Relaxed structures from a DFT study of atomic Cl adsorbed on dried amorphous SiO2, with strained, exposed Si and 1.4 free OH per nm²

They can include metastable forms and reference structures, such as a clean host or a free molecule. Learned potentials proposed many of the starting structures, and made any amorphous part.

A slab (ClH8O58Si29, net moment 1 μB), relaxed in r2SCAN+rVV10 with the first 34 atoms held:
96
Lattice="12.0481 0 0 -0.1842 12.0409 0 0 0 27" pbc="T T F"
H 6.495 8.504 5
H 1.397 2.37 5.221
H 5.891 4.253 5.189
H 11.44 11.547 5.236
O 0.269 11.591 5.618
O 0.771 2.226 5.933
O 8.161 3.645 6.092
H 10.633 4.226 6.212
Si 6.606 3.958 6.436
Si 6.571 8.685 6.449
Si 0.771 0.764 6.654
O 7.192 10.182 6.744
H 2.94 4.14 6.884
Si 9.444 3.98 7.027
O 5.941 2.668 7.147
O 7.549 7.546 7.092
O 5.076 8.57 7.086
O 2.237 0.405 7.21
O 6.488 5.182 7.481
O 9.145 0.083 7.704
O 11.695 0.874 7.784
O 9.067 5.368 7.81
O 3.884 10.753 7.875
O 9.703 2.679 7.951
Si 7.654 6.183 7.968
Si 7.948 10.878 8
Si 3.326 0.06 8.346
Si 10.2 1.178 8.301
Si 4.285 9.267 8.312
O 8.806 9.659 8.647
O 2.967 8.441 8.835
O 6.863 11.426 9.101
O 5.329 9.28 9.562
O 2.308 11.819 9.685
Si 2.984 4.284 8.367
O 3.072 5.875 8.54
Si 5.348 2.498 8.623
O 4.489 1.137 8.657
O 4.344 3.685 9.019
O 1.75 3.62 9.218
O 6.685 2.625 9.52
O 7.389 6.418 9.546
Si 2.875 7.042 9.616
O 10.417 1.062 9.892
Si 9.19 9.516 10.237
O 1.429 6.791 10.306
O 10.684 10.052 10.511
Si 7.698 2.54 10.744
O 9.188 3.212 10.74
O 4.118 7.125 10.666
Si 7.133 11.615 10.687
Si 1.386 3.293 10.78
O 9.04 8 10.769
O 8.078 0.98 10.938
O 11.827 3.077 10.92
Si 10.469 2.228 11.004
Si 7.745 7.043 10.994
Si 5.055 8.433 10.96
O 8.109 10.399 11.072
Si 2.056 0.281 11.169
O 2.129 1.919 11.245
O 6.48 7.923 11.511
O 0.332 11.897 11.453
O 1.787 4.599 11.687
O 5.878 11.797 11.7
Si 1.227 6.142 11.785
Si 11.402 10.653 11.845
O 6.931 3.131 12.016
O 4.31 9.382 12.022
O 8.066 5.928 12.117
O 2.848 11.633 12.265
O 11.754 6.093 12.353
O 0.332 9.485 12.403
O 10.361 1.471 12.482
O 1.979 7.248 12.732
O 10.209 11.125 12.839
Si 3.621 10.429 13.046
Si 6.324 0.001 13.327
Si 1.229 8.557 13.389
Si 9.45 0.31 13.508
Si 7.363 2.77 13.528
O 7.723 11.627 13.537
O 8.757 1.921 13.736
Si 8.232 5.744 13.732
O 6.268 1.576 13.902
Si 11.399 6.368 13.941
O 2.475 9.549 13.874
O 4.864 11.153 13.9
O 9.786 6.14 14.088
O 7.718 4.228 14.167
O 0.062 7.82 14.317
O 7.251 6.709 14.575
H 7.493 7.63 14.684
O 0.097 5.308 14.911
H 11.724 4.463 15.079
Cl 10.223 0.246 15.42
